Relaxed structures: amorphous B62Si22Ge16 oxide

A learned potential made each cell by melting and quenching, and DFT then relaxed it at 0 K.

A cell of the glass, with its volume free (B22Ge6O61Si8), relaxed in r2SCAN+rVV10:
97
Lattice="11.0946 0 0 0 11.0946 0 0 0 11.0946" pbc="T T T"
O 6.709 0.176 0.008
O 10.7 2.861 0.348
O 10.85 8.693 0.389
Si 7.965 10.322 0.363
O 3.455 1.933 0.656
O 8.136 3.929 0.706
B 2.842 9.87 0.742
B 5.438 4.309 0.925
O 7.336 8.897 0.88
O 4.146 10.188 1.006
O 5.929 5.571 1.103
Ge 9.731 3.882 1.372
O 10.292 5.544 1.469
O 8.865 10.97 1.546
O 2.153 9.089 1.62
O 4.463 3.82 1.746
B 3.686 2.685 1.769
Si 0.581 8.731 1.774
B 5.729 6.506 2.075
B 7.598 8.253 2.062
B 0.268 5.957 2.203
O 0.486 7.28 2.454
O 6.789 7.263 2.506
O 4.494 6.61 2.655
O 11.009 9.863 2.724
O 1.138 5.046 2.761
O 8.667 8.664 2.829
Si 9.425 10.135 2.817
O 3.136 2.269 2.944
O 9.432 3.221 2.936
B 3.992 7.41 3.645
O 4.606 8.567 4.033
Ge 1.969 5.543 4.23
O 9.016 10.867 4.196
B 9.636 3.146 4.281
O 2.832 7.058 4.269
Si 3.267 2.675 4.507
O 6.771 10.126 4.455
O 10.917 2.993 4.725
O 3.052 4.277 4.722
B 8.086 10.092 4.853
O 4.736 2.249 5.038
O 8.536 3.194 5.088
Si 5.668 9.085 5.096
O 2.174 1.872 5.405
O 0.667 5.653 5.407
O 6.572 7.854 5.69
O 8.54 9.209 5.8
Ge 0.699 2.448 6.112
B 7.862 8.05 6.104
B 8.025 3.402 6.326
O 4.957 9.931 6.285
Si 5.454 2.271 6.487
O 6.673 3.317 6.508
B 0.637 6.298 6.607
O 1.22 7.541 6.746
O 8.521 7.096 6.835
O 6.076 0.847 6.929
O 10.921 1.262 7.052
B 5.823 10.63 7.107
O 4.119 6.996 7.269
O 1.094 3.585 7.409
O 8.784 3.755 7.415
O 4.346 2.664 7.59
O 0.054 5.708 7.708
Ge 2.584 7.76 7.794
O 6.574 9.922 8.014
B 0.306 4.442 8.156
B 0.339 1.221 8.33
B 3.857 6.026 8.259
O 2.716 9.4 8.277
O 4.52 4.865 8.362
O 1.572 0.643 8.548
B 4.119 3.568 8.569
B 8.228 4.064 8.649
Ge 8.284 6.967 8.554
B 6.194 8.956 8.916
O 2.721 6.407 8.993
O 6.807 7.755 9.043
O 8.053 5.344 9.078
O 0.215 9.599 9.097
Si 1.69 10.267 9.179
O 10.78 1.72 9.414
O 10.951 4.11 9.415
O 9.631 7.591 9.444
O 7.838 3.106 9.544
O 3.517 3.195 9.745
O 4.402 0.969 9.811
O 5.178 9.243 9.794
Si 10.167 8.976 10.049
B 10.82 2.905 10.077
O 8.927 10.021 10.191
B 3.801 2.042 10.426
O 2.232 10.315 10.69
Ge 5.086 10.728 10.715
B 7.349 3.528 10.778
O 5.992 3.53 11.018

A cell of the glass, with its volume free (B24Ge6O64Si8), relaxed in r2SCAN+rVV10:
102
Lattice="11.498 0 0 0 11.498 0 0 0 11.498" pbc="T T T"
O 7.944 2.923 0.001
O 8.56 7.497 0.021
O 0.29 2.917 0.202
B 6.617 3.065 0.33
B 9.133 6.308 0.368
O 5.882 9.233 0.602
O 0.936 5.13 0.764
Si 1.784 6.502 0.792
O 2.654 1.443 0.878
B 5.44 1.15 1.064
O 0.927 7.83 1.231
O 6.145 2.277 1.348
Ge 1.056 1.902 1.403
O 11.466 0.552 1.473
O 9.687 6.068 1.583
O 8.592 0.727 1.838
O 5.512 0.088 1.903
O 2.96 6.373 1.907
B 11.278 10.773 1.896
Si 6.086 10.093 1.957
O 10.003 10.265 1.979
B 8.774 10.86 1.983
O 7.695 10.043 2.129
B 1.351 8.73 2.184
O 0.826 9.978 2.277
B 8.458 1.541 2.915
O 8.343 2.904 2.871
B 3.211 7.314 2.873
O 1.346 2.614 2.974
O 2.388 8.407 3.042
O 5.285 9.302 3.106
O 10.604 3.25 3.248
Ge 9.739 6.371 3.297
B 9.311 3.712 3.373
B 5.431 8.005 3.533
O 4.361 7.176 3.605
B 0.359 3.111 3.779
O 11.431 6.333 3.818
O 6.687 7.509 3.789
O 8.979 4.925 3.914
O 9.041 7.855 3.886
B 7.763 8.282 4.134
O 8.473 0.949 4.159
O 10.951 0.3 4.743
O 7.551 9.47 4.8
O 0.662 3.416 5.082
B 0.258 6.545 5.137
B 0.224 10.721 5.111
O 1.594 10.802 5.062
Si 9.514 0.806 5.369
O 11.075 9.586 5.509
O 1.509 6.318 5.627
O 10.791 7.033 6.011
O 9.812 2.219 6.118
O 4.268 9.804 6.201
Si 7.966 9.896 6.304
Ge 2.539 10.051 6.338
O 8.843 11.253 6.388
Ge 11.43 2.773 6.52
O 1.961 8.433 6.471
Si 10.476 8.523 6.55
B 1.848 7.105 6.724
O 8.888 8.66 6.79
O 0.726 1.317 7.086
O 6.669 10.109 7.234
B 2.007 1.064 7.478
Si 5.202 9.501 7.499
O 2.391 11.254 7.607
O 2.908 2.07 7.738
O 0.093 3.983 7.757
O 5.351 7.905 7.817
O 1.926 6.567 7.983
O 11.161 8.781 8.003
O 4.731 3.098 8.824
B 3.572 2.38 8.886
O 4.565 10.156 8.85
B 11.146 3.908 9.049
O 7.311 3.963 9.02
O 5.303 5.624 9.109
O 2.464 9.053 9.137
Si 5.794 7.148 9.189
B 10.675 8.332 9.208
O 9.975 3.226 9.314
O 7.382 7.303 9.424
Si 5.759 4.133 9.506
Ge 1.724 7.49 9.46
O 9.372 8.508 9.532
B 3.563 9.658 9.659
O 0.375 4.556 10.014
O 0.055 7.665 10.011
O 2.968 1.985 10.065
Ge 8.62 3.864 10.189
B 8.421 7.763 10.171
O 5.04 7.821 10.438
O 2.459 6.708 10.824
O 9.223 5.353 10.868
O 3.793 9.706 11.026
O 5.774 3.908 11.132
B 4.916 8.931 11.223
B 3.439 1.525 11.263
B 0.528 4.21 11.338
O 4.736 1.112 11.374

A cell of the glass, with its volume free (B22Ge6O61Si8), relaxed in r2SCAN+rVV10:
97
Lattice="11.0667 0 0 0 11.0667 0 0 0 11.0667" pbc="T T T"
O 1.563 2.221 0.153
O 1.763 7.151 0.748
Ge 4.803 8.269 0.844
O 6.12 9.443 0.87
O 9.283 6.643 1.14
O 7.807 1.769 1.53
Ge 3.437 10.875 1.547
O 5.278 6.752 1.554
O 9.265 3.958 1.739
O 3.539 9.13 1.73
Ge 1.05 1.859 1.793
O 10.407 1.586 1.994
O 1.864 0.331 2.142
Si 8.749 5.42 2.134
B 1.48 7.249 2.08
O 7.129 5.465 2.247
Si 9.064 2.445 2.305
B 6.408 6.634 2.321
O 4.725 0.577 2.434
Si 9.858 7.444 2.482
O 0.319 7.897 2.453
O 3.672 2.68 2.674
O 1.409 3.223 2.84
O 8.934 8.71 2.867
O 2.296 6.684 3.005
B 4.594 1.765 3.096
O 6.767 7.672 3.137
B 2.703 3.484 3.241
O 9.505 6.127 3.439
B 7.676 8.638 3.43
O 8.752 2.6 3.882
O 2.968 4.473 4.124
O 5.329 1.936 4.238
O 7.332 9.603 4.319
Si 2.524 5.998 4.456
B 8.098 2.036 4.938
B 8.198 10.462 4.949
O 7.869 0.7 4.975
O 3.747 6.697 5.265
O 2.246 10.48 5.329
O 1.273 8.363 5.427
B 2.135 0.767 5.527
O 0.87 1.301 5.521
O 1.223 6.046 5.452
Si 4.831 1.248 5.622
O 9.303 9.945 5.579
O 3.229 1.554 5.672
O 5.009 10.712 5.679
B 1.37 9.622 5.926
O 7.684 2.819 5.975
B 0.843 7.217 6.06
O 5.303 8.474 6.443
B 5.659 9.788 6.427
B 0.174 1.905 6.535
Si 4.335 7.213 6.671
O 5.59 1.979 6.834
O 10.089 1.297 6.987
B 6.823 2.552 7.009
O 0.668 10.037 7.04
Ge 10.098 10.604 7.001
O 0.621 3.056 7.082
O 0.117 7.299 7.21
O 6.717 10.225 7.204
O 5.077 5.996 7.417
O 7.906 7.66 7.565
O 3.142 7.723 7.687
B 0.126 3.78 8.132
Ge 7.713 9.242 8.25
O 7.165 2.908 8.274
O 0.64 5.02 8.296
B 8.092 6.527 8.323
B 5.8 5.379 8.386
O 9.238 10.082 8.422
Si 10.901 6.395 8.526
O 9.331 6.116 8.674
O 3.76 10.299 8.722
O 7.058 5.761 8.757
O 10.23 3.344 9
O 5.352 4.239 9.012
Ge 3.336 8.651 9.151
O 2.322 1.015 9.28
B 6.297 3.275 9.286
B 10.055 2.145 9.616
B 3.295 0.149 9.662
O 0.044 1.257 9.658
O 7.057 8.967 9.839
O 0.32 7.001 9.936
B 1.312 1.508 10.071
O 1.85 8.773 10.06
O 4.445 7.841 10.239
O 8.92 1.848 10.258
O 6.411 2.69 10.514
O 7.027 0.134 10.63
B 1.287 7.64 10.623
B 6.746 9.889 10.806
O 3.799 0.083 10.925
Si 7.528 1.609 11.003

A cell of the glass, with its volume free (B24Ge6O64Si8), relaxed in r2SCAN+rVV10:
102
Lattice="10.9094 0 0 0 10.9094 0 0 0 10.9094" pbc="T T T"
B 0.631 7.427 0.091
O 2.502 3.487 0.456
O 5.706 9.856 0.455
O 9.214 4.62 0.721
B 6.645 3.677 0.754
O 10.494 6.97 0.819
O 6.142 4.941 0.87
Si 9.071 6.248 0.883
O 3.998 5.9 1.117
O 3.153 9.366 1.088
O 10.296 10.157 1.058
B 6.803 10.037 1.255
B 5.333 5.893 1.419
O 7.367 0.376 1.463
O 9.873 2.472 1.479
O 4.245 1.418 1.59
B 9.839 3.836 1.644
Ge 2.795 2.371 1.734
O 1.509 1.201 1.856
O 6.88 2.974 1.901
O 7.372 8.984 1.887
O 8.325 6.554 2.272
O 5.759 6.884 2.253
B 2.99 9.739 2.386
B 10.209 9.904 2.392
Si 7.073 1.526 2.576
Ge 10.877 1.573 2.613
B 4.632 0.637 2.674
O 10.397 4.469 2.735
Si 7.162 7.585 2.665
O 9.989 8.68 2.931
O 1.879 9.338 3.072
O 3.95 10.444 3.061
O 2.835 3.355 3.158
O 10.304 0.064 3.251
O 5.757 0.951 3.347
O 8.107 1.735 3.821
B 3.735 4.124 3.816
B 10.887 3.928 3.903
O 0.268 2.598 3.997
B 10.531 8.116 4.048
O 3.371 5.407 4.126
O 4.97 3.625 4.189
O 7.128 7.901 4.228
O 10.239 6.82 4.271
B 1.518 9.572 4.388
O 0.504 8.791 4.869
B 5.86 4.256 5.049
O 0.108 4.705 5.019
O 4.314 7.731 5.051
O 2.137 10.489 5.195
Si 7.844 2.285 5.342
O 7.092 3.727 5.268
B 10.48 5.941 5.264
Si 4.062 6.18 5.374
B 7.153 8.574 5.398
O 5.481 5.419 5.674
B 4.727 8.71 5.93
O 9.287 2.507 6.038
O 8.359 8.786 6.029
O 6.034 9.07 6.01
O 6.949 1.251 6.227
O 10.137 6.258 6.546
B 10.225 1.721 6.645
O 3.034 6.122 6.62
O 0.574 2.207 6.824
O 2.331 3.846 6.84
O 3.826 9.274 6.778
Si 2.583 10.303 6.753
O 9.881 0.451 7.034
B 2.167 5.192 7.088
B 8.596 8.299 7.28
O 3.143 0.766 7.437
B 6.587 1.485 7.531
B 1.456 2.968 7.49
O 1.355 9.727 7.626
B 10.682 5.829 7.732
O 7.726 7.349 7.782
O 1.099 5.589 7.852
O 9.647 8.716 8.047
O 5.718 0.627 8.143
O 7.082 2.602 8.137
Ge 10.636 10.155 8.051
Si 4.212 0.823 8.68
O 7.121 4.826 8.789
O 9.888 5.682 8.828
O 1.496 2.921 8.86
Ge 8.196 6.165 8.965
B 7.018 3.51 9.159
O 4.158 2.307 9.346
O 3.554 5.118 9.346
Ge 2.931 3.5 9.684
O 3.829 10.546 9.713
O 10.552 10.693 9.718
O 4.21 7.933 10.094
O 6.883 3.091 10.452
Ge 3.349 6.448 10.507
O 0.645 8.703 10.501
O 8.12 6.798 10.588
O 1.648 6.564 10.747
B 10.795 9.82 10.745
Si 4.253 9.418 10.792

A cell of the glass, with its volume free (B22Ge6O61Si8), relaxed in r2SCAN+rVV10:
97
Lattice="11.286 0 0 0 11.286 0 0 0 11.286" pbc="T T T"
O 5.832 4.886 0.13
O 8.741 11.279 0.155
B 9.34 3.841 0.413
O 6.385 10.929 0.359
O 3.146 3.666 0.549
O 9.263 5.199 0.512
Si 5.514 9.593 0.601
O 10.429 9.779 0.816
B 9.196 10.312 1.018
O 8.452 3.022 1.098
B 8.411 5.965 1.269
B 6.275 4.696 1.411
O 6.318 8.471 1.449
O 4.185 10.04 1.4
O 8.703 7.279 1.455
O 3.261 1.216 1.7
Si 2.838 2.776 1.863
O 7.296 5.461 1.874
O 1.252 2.913 2.095
O 8.452 9.83 2.051
O 5.64 3.788 2.205
Si 7.756 8.372 2.191
B 8.817 2.464 2.287
Si 3.568 11.105 2.445
O 10.049 2.774 2.806
O 0.325 0.631 3.007
O 7.969 1.659 2.974
Si 0.241 2.234 3.148
O 2.22 10.462 3.088
O 3.575 3.332 3.208
B 4.885 3.661 3.343
B 1.009 10.87 3.561
O 4.559 0.123 3.71
O 7.642 8.072 3.782
B 8.031 1.446 4.341
O 6.039 9.672 4.254
O 5.405 3.828 4.581
B 7.214 9.068 4.614
B 5.357 10.793 4.624
O 0.604 2.652 4.667
O 7.773 5.027 4.735
O 9.754 6.324 4.716
O 0.443 10.279 4.652
O 8.464 0.251 4.797
O 0.88 4.987 4.939
O 0.807 7.944 4.888
O 7.597 2.406 5.192
Si 6.829 3.833 5.32
B 0.311 3.797 5.356
B 8.738 5.719 5.412
Ge 0.07 6.462 5.419
B 0.499 9.173 5.437
O 7.988 9.435 5.688
B 8.618 10.645 5.824
O 5.468 0.051 5.88
O 10.696 3.682 6.381
O 8.731 5.726 6.799
O 0.196 9.296 6.767
O 6.548 4.008 6.889
O 9.396 10.894 6.91
O 11.188 6.438 7.171
B 5.325 10.867 7.15
O 5.531 9.553 7.501
Ge 9.735 4.524 7.581
Si 10.751 10.451 7.672
O 0.439 0.458 7.836
B 7.181 3.472 7.97
O 2.054 5.906 8.025
O 4.844 0.477 8.088
O 8.531 3.344 8.117
B 0.856 6.552 8.153
O 4.223 7.312 8.422
B 3.636 0.207 8.697
Ge 4.555 8.959 8.857
O 3.237 10.172 8.906
O 2.861 1.271 9.017
O 6.346 3.077 8.97
O 10.545 4.761 9.115
Si 3.267 6.168 9.094
Ge 1.134 1.223 9.249
O 0.589 7.387 9.206
O 10.446 9.867 9.161
O 0.668 2.891 9.275
O 3.983 4.774 9.416
B 10.933 3.624 9.805
B 6.291 2.126 9.934
O 7.281 1.213 10.108
B 1.49 7.687 10.206
O 2.593 6.889 10.407
O 5.239 8.916 10.442
O 0.767 0.341 10.713
Ge 0.077 10.016 10.657
O 5.192 2.228 10.752
Ge 4.532 3.862 10.8
O 1.337 8.826 10.922
O 10.31 3.241 10.953
B 7.446 0.281 11.093

A cell of the glass, with its volume free (B24Ge5O64Si9), relaxed in r2SCAN+rVV10:
102
Lattice="11.3173 0 0 0 11.3173 0 0 0 11.3173" pbc="T T T"
O 0.826 10.983 0.022
O 4.174 2.962 0.425
B 0.615 9.672 0.355
O 9.937 3.281 0.49
Si 0.717 1.157 0.637
O 3.406 6.615 0.774
O 5.844 9.309 0.787
O 7.534 7.312 0.946
O 4.379 0.174 0.963
O 9.123 10.333 1.003
O 5.84 4.954 1.15
O 3.283 8.983 1.144
O 2.013 1.494 1.532
Ge 3.728 1.71 1.518
B 9.828 2.338 1.48
B 2.987 7.676 1.517
O 11.208 9.306 1.463
Si 4.54 9.958 1.459
O 10.745 1.324 1.616
B 9.925 9.596 1.823
Ge 6.786 6.116 1.998
O 8.832 2.493 2.39
O 2.282 7.405 2.637
O 7.855 5.134 2.925
O 9.416 9.106 2.985
O 4.141 2.217 3.133
O 5.667 6.944 3.084
O 4.66 9.977 3.086
B 8.173 9.296 3.509
O 7.612 10.533 3.554
B 9.117 2.587 3.725
B 8.989 5.034 3.667
O 9.86 6.073 3.782
O 7.501 8.178 3.955
B 3.678 10.272 4.026
O 6.24 1.036 4.073
B 6.176 7.762 4.051
Si 1.963 8.013 4.095
O 9.248 3.828 4.296
O 0.36 8.119 4.328
O 2.617 9.472 4.265
Si 4.709 1.445 4.44
O 9.427 1.447 4.416
B 6.787 11.154 4.438
O 3.787 0.118 4.722
Ge 10.743 6.838 5.067
O 5.41 8.099 5.123
O 2.561 7.008 5.221
O 6.47 10.691 5.696
B 9.606 1.311 5.757
O 4.616 2.321 5.78
O 0.582 5.793 5.873
B 1.952 5.976 5.88
O 9.151 9.642 5.935
O 10.41 0.309 6.231
O 9.509 7.262 6.24
B 10.321 10.279 6.288
B 8.761 8.388 6.383
Ge 6.122 9.115 6.372
O 2.737 5.064 6.522
O 8.975 2.167 6.599
O 11.289 9.494 6.813
O 7.534 8.295 7.006
O 2.179 10.356 7.039
Si 4.3 2.228 7.364
B 1.201 9.463 7.376
B 2.383 4.25 7.556
O 4.926 9.297 7.599
O 2.936 3.015 7.706
O 10.769 3.732 7.72
Si 9.274 3.131 7.842
O 8.131 4.278 7.808
O 4.204 0.721 7.939
Ge 3.652 10.419 8.003
O 5.5 2.894 8.203
O 6.291 5.898 8.195
O 1.408 8.458 8.283
B 7.582 5.354 8.376
O 1.478 4.668 8.498
B 0.224 4.248 8.736
O 9.188 2.243 9.199
B 6.751 6.702 9.244
B 6.236 2.628 9.305
O 6.96 1.461 9.425
O 8.072 6.213 9.379
O 3.19 9.857 9.606
B 8.292 1.326 9.683
Si 2.21 8.544 9.692
O 3.025 7.164 9.809
O 10.991 4.332 9.994
O 6.118 7.596 10.034
O 6.288 3.535 10.33
O 8.805 0.31 10.419
O 4.216 5.212 10.388
O 7.908 9.412 10.529
O 0.527 2.253 10.764
B 10.914 3.277 10.84
B 3.553 6.346 10.754
O 1.121 8.677 10.889
B 8.598 10.461 11.082
Si 6.867 8.399 11.249
Si 5.125 4.183 11.259
